Crystal record: Zr2Ta5NbO12 (P1)

Zr2Ta5NbO12 was modelled from ZrNb3O6 (R-3; itself a constructed crystal) by replacing 83.3% of the Nb by Ta in an ordered pattern.

Method
Our DFT code relaxed the cell in r2SCAN, with our DFT code's soft PAW datasets, plane waves to 500 eV, Gaussian smearing of 0.02 eV. That geometry also served for the hybrid HSE06 (our DFT code). A copy was also relaxed with PBEsol (our DFT code).

Computing times, on virtual CPUs of a shared AMD EPYC server
Method | k-points | One run
r2SCAN (our DFT code) | 3×3×3 | 1.8 min on 1 CPU
PBEsol (our DFT code) | 3×3×3 | 69 s on 1 CPU
r2SCAN+D3(BJ)-ATM (our DFT code) | 3×3×3 | 54 s on 1 CPU
HSE06 (our DFT code) | 2×2×2 | 62 s on 1 CPU
DSH (VASP) | 2×2×2 | not given
One run is the wall time to compute the 20-atom cell from scratch, at fixed geometry with those k-points, plus any analysis of its bands, orbitals and charges, which differs between methods. One run of DSH (VASP) leaves out the run for its permittivity.

Structure
The crystal is triclinic (P1). Its primitive cell in extended XYZ format, in Å:
20
Lattice="4.0946 2.3527 4.853 -4.0823 2.3454 4.8462 -0.0002 -4.7095 4.8552" pbc="T T T"
O -0.681 1.438 9.792
O 0.666 -1.459 4.767
O -0.925 -1.309 9.784
O 0.937 1.297 4.768
O 1.599 -0.177 9.796
O -1.566 0.159 4.773
O 2.711 1.175 7.207
O -2.686 -1.192 7.327
O -2.369 1.724 7.229
O 2.38 -1.736 7.333
O -0.308 -2.928 7.231
O 0.311 2.921 7.307
Zr -0.01 -0.01 3.237
Zr 0.013 0.001 11.312
Ta -0.66 1.472 6.157
Ta 0.678 -1.478 8.408
Ta -0.937 -1.32 6.155
Ta 1.62 -0.161 6.154
Ta -1.604 0.153 8.403
Nb 0.952 1.316 8.406

Properties
Band gap (eV): r2SCAN gives 1.23, HSE06 gives 1.91, PBEsol gives 0.93
Formation energy (eV/atom): r2SCAN gives −2.869, PBEsol gives −2.701
Volume per atom (Å³): r2SCAN gives 14.00, PBEsol gives 13.80
Mean static permittivity: r2SCAN gives 13.5

In r2SCAN the gap is indirect; the valence edge is mainly Ta d; the conduction edge is mainly Ta d, Zr d and Nb d.

Stability
At 0 K, r2SCAN finds no imaginary vibration at the zone centre.